Relaxed structures: Ba3Se2Po

Films of Ba3Se2Po with (10-10) faces were cut to different thicknesses. Each has the bulk's composition, and bare surfaces. Indices refer to the conventional cell of the ordered crystal (P-3m1). On the cubic axes of the simpler crystal in which Se and Po aren't told apart, (10-10) is of the type {211}. The in-plane lattice was held at the bulk's, and all atoms relaxed.

Ba3Se2Po (P-3m1), relaxed in r2SCAN+D3(BJ)-ATM:
{"group": "P-3m1", "cell": {"a": 4.796, "c": 11.807}, "sites": [["Ba", "1a", 0, 0, 0], ["Ba", "2d", "1/3", "2/3", 0.6844], ["Po", "1b", 0, 0, 0.5], ["Se", "2d", "1/3", "2/3", 0.158]]}

The (10-10) surface of Ba3Se2Po (P-3m1), 4.1 Å film, relaxed in HSE06:
6
Lattice="4.8069 0 0 0 11.8512 0 0 0 15.7377" pbc="T T F"
Ba 0 7.618 6.167
Se 0 10.485 6.284
Ba 2.403 0 7.869
Po 2.403 5.926 7.869
Se 0 1.367 9.454
Ba 0 4.233 9.571

The (10-10) surface of Ba3Se2Po (P-3m1), 4.1 Å film, relaxed in PBEsol:
6
Lattice="4.7415 0 0 0 11.6906 0 0 0 15.7377" pbc="T T F"
Ba 0 7.487 6.139
Se 0 10.333 6.307
Ba 2.371 0 7.869
Po 2.371 5.845 7.869
Se 0 1.358 9.431
Ba 0 4.204 9.599

The (10-10) surface of Ba3Se2Po (P-3m1), 4.1 Å film, relaxed in r2SCAN:
6
Lattice="4.8178 0 0 0 11.87 0 0 0 15.7377" pbc="T T F"
Ba 0 7.614 6.137
Se 0 10.488 6.288
Ba 2.409 0 7.869
Po 2.409 5.935 7.869
Se 0 1.382 9.45
Ba 0 4.256 9.601

The (10-10) surface of Ba3Se2Po (P-3m1), 4.1 Å film, relaxed in r2SCAN+D3(BJ)-ATM:
6
Lattice="4.7957 0 0 0 11.8088 0 0 0 15.7377" pbc="T T F"
Ba 0 7.566 6.116
Se 0 10.437 6.273
Ba 2.398 0 7.869
Po 2.398 5.904 7.869
Se 0 1.371 9.465
Ba 0 4.242 9.622

The (10-10) surface of Ba3Se2Po (P-3m1), 12.3 Å film, relaxed in HSE06:
18
Lattice="4.8069 0 0 0 11.8512 0 0 0 23.9509" pbc="T T F"
Ba 0 8.167 6.703
Se 0 1.538 6.803
Po 2.403 6.076 7.497
Ba 2.403 0.151 8.024
Ba 0 3.711 8.977
Se 0 9.836 9.251
Ba 2.403 8.039 10.643
Se 2.403 1.945 10.672
Ba 0 0 11.975
Po 0 5.926 11.975
Ba 2.403 3.812 13.308
Se 2.403 9.906 13.279
Se 0 2.015 14.7
Ba 0 8.14 14.974
Ba 2.403 11.7 15.927
Po 2.403 5.776 16.454
Se 0 10.313 17.148
Ba 0 3.684 17.248

The (10-10) surface of Ba3Se2Po (P-3m1), 12.3 Å film, relaxed in PBEsol:
18
Lattice="4.7415 0 0 0 11.6906 0 0 0 23.9509" pbc="T T F"
Ba 0 8.089 6.75
Se 0 1.519 6.88
Po 2.371 6.003 7.57
Ba 2.371 0.118 8.083
Ba 0 3.671 9.031
Se 0 9.702 9.299
Se 2.371 1.919 10.681
Ba 2.371 7.936 10.661
Ba 0 0 11.975
Po 0 5.845 11.975
Ba 2.371 3.755 13.29
Se 2.371 9.772 13.27
Se 0 1.988 14.652
Ba 0 8.02 14.92
Ba 2.371 11.573 15.868
Po 2.371 5.688 16.381
Se 0 10.171 17.071
Ba 0 3.601 17.201

The (10-10) surface of Ba3Se2Po (P-3m1), 12.3 Å film, relaxed in r2SCAN:
18
Lattice="4.8178 0 0 0 11.87 0 0 0 23.9509" pbc="T T F"
Ba 0 8.198 6.68
Se 0 1.537 6.793
Po 2.409 6.093 7.487
Ba 2.409 0.14 8.019
Ba 0 3.72 8.97
Se 0 9.854 9.254
Ba 2.409 8.053 10.64
Se 2.409 1.949 10.665
Ba 0 0 11.975
Po 0 5.935 11.975
Ba 2.409 3.817 13.311
Se 2.409 9.921 13.286
Se 0 2.016 14.697
Ba 0 8.15 14.981
Ba 2.409 11.73 15.932
Po 2.409 5.777 16.464
Se 0 10.333 17.158
Ba 0 3.672 17.27

The (10-10) surface of Ba3Se2Po (P-3m1), 12.3 Å film, relaxed in r2SCAN+D3(BJ)-ATM:
18
Lattice="4.7957 0 0 0 11.8088 0 0 0 23.9509" pbc="T T F"
Ba 0 8.175 6.684
Se 0 1.53 6.797
Po 2.398 6.066 7.501
Ba 2.398 0.133 8.032
Ba 0 3.706 8.979
Se 0 9.807 9.269
Ba 2.398 8.011 10.643
Se 2.398 1.942 10.667
Ba 0 0 11.975
Po 0 5.904 11.975
Ba 2.398 3.798 13.308
Se 2.398 9.867 13.284
Se 0 2.002 14.682
Ba 0 8.103 14.971
Ba 2.398 11.676 15.919
Po 2.398 5.743 16.45
Se 0 10.279 17.154
Ba 0 3.634 17.267

The (10-10) surface of Ba3Se2Po (P-3m1), 16.4 Å film, relaxed in HSE06:
24
Lattice="4.8069 0 0 0 11.8512 0 0 0 28.0575" pbc="T T F"
Ba 0 8.224 6.685
Se 0 1.466 6.77
Po 2.403 6.12 7.461
Ba 2.403 0.129 8.044
Ba 0 3.705 8.902
Se 0 9.824 9.282
Se 2.403 1.984 10.636
Ba 2.403 8.031 10.631
Po 0 5.839 11.885
Ba 0 0.061 11.965
Se 2.403 9.994 13.301
Ba 2.403 3.759 13.361
Ba 0 8.093 14.696
Se 0 1.857 14.756
Ba 2.403 11.79 16.092
Po 2.403 6.012 16.173
Ba 0 3.82 17.427
Se 0 9.867 17.421
Se 2.403 2.028 18.776
Ba 2.403 8.146 19.156
Ba 0 11.723 20.014
Po 0 5.731 20.597
Se 2.403 10.386 21.287
Ba 2.403 3.627 21.373

The (10-10) surface of Ba3Se2Po (P-3m1), 16.4 Å film, relaxed in PBEsol:
24
Lattice="4.7415 0 0 0 11.6906 0 0 0 28.0575" pbc="T T F"
Ba 0 8.164 6.766
Se 0 1.422 6.877
Po 2.371 6.059 7.563
Ba 2.371 0.086 8.148
Ba 0 3.663 8.968
Se 0 9.682 9.375
Se 2.371 1.973 10.669
Ba 2.371 7.916 10.687
Po 0 5.739 11.92
Ba 0 0.07 11.987
Se 2.371 9.872 13.304
Ba 2.371 3.695 13.382
Ba 0 7.996 14.675
Se 0 1.819 14.754
Po 2.371 5.951 16.138
Ba 2.371 11.62 16.071
Ba 0 3.774 17.37
Se 0 9.717 17.388
Se 2.371 2.009 18.683
Ba 2.371 8.028 19.089
Ba 0 11.604 19.91
Po 0 5.632 20.494
Se 2.371 10.269 21.18
Ba 2.371 3.526 21.292

The (10-10) surface of Ba3Se2Po (P-3m1), 16.4 Å film, relaxed in r2SCAN:
24
Lattice="4.8178 0 0 0 11.87 0 0 0 28.0575" pbc="T T F"
Ba 0 8.259 6.659
Se 0 1.456 6.754
Po 2.409 6.138 7.445
Ba 2.409 0.113 8.037
Ba 0 3.711 8.884
Se 0 9.839 9.285
Se 2.409 1.989 10.623
Ba 2.409 8.041 10.625
Po 0 5.843 11.88
Ba 0 0.062 11.959
Se 2.409 10.012 13.299
Ba 2.409 3.761 13.362
Ba 0 8.109 14.695
Se 0 1.858 14.759
Ba 2.409 11.808 16.099
Po 2.409 6.027 16.177
Ba 0 3.829 17.432
Se 0 9.881 17.435
Se 2.409 2.031 18.772
Ba 2.409 8.159 19.174
Ba 0 11.757 20.021
Po 0 5.732 20.613
Se 2.409 10.414 21.304
Ba 2.409 3.611 21.398

The (10-10) surface of Ba3Se2Po (P-3m1), 16.4 Å film, relaxed in r2SCAN+D3(BJ)-ATM:
24
Lattice="4.7957 0 0 0 11.8088 0 0 0 28.0575" pbc="T T F"
Ba 0 8.249 6.675
Se 0 1.436 6.768
Po 2.398 6.119 7.466
Ba 2.398 0.103 8.07
Ba 0 3.698 8.896
Se 0 9.791 9.318
Se 2.398 1.989 10.634
Ba 2.398 7.996 10.641
Po 0 5.805 11.889
Ba 0 0.067 11.968
Se 2.398 9.964 13.298
Ba 2.398 3.74 13.372
Ba 0 8.069 14.685
Se 0 1.845 14.759
Ba 2.398 11.742 16.09
Po 2.398 6.004 16.168
Ba 0 3.813 17.417
Se 0 9.82 17.423
Se 2.398 2.018 18.74
Ba 2.398 8.111 19.161
Ba 0 11.706 19.988
Po 0 5.69 20.591
Se 2.398 10.373 21.289
Ba 2.398 3.56 21.383
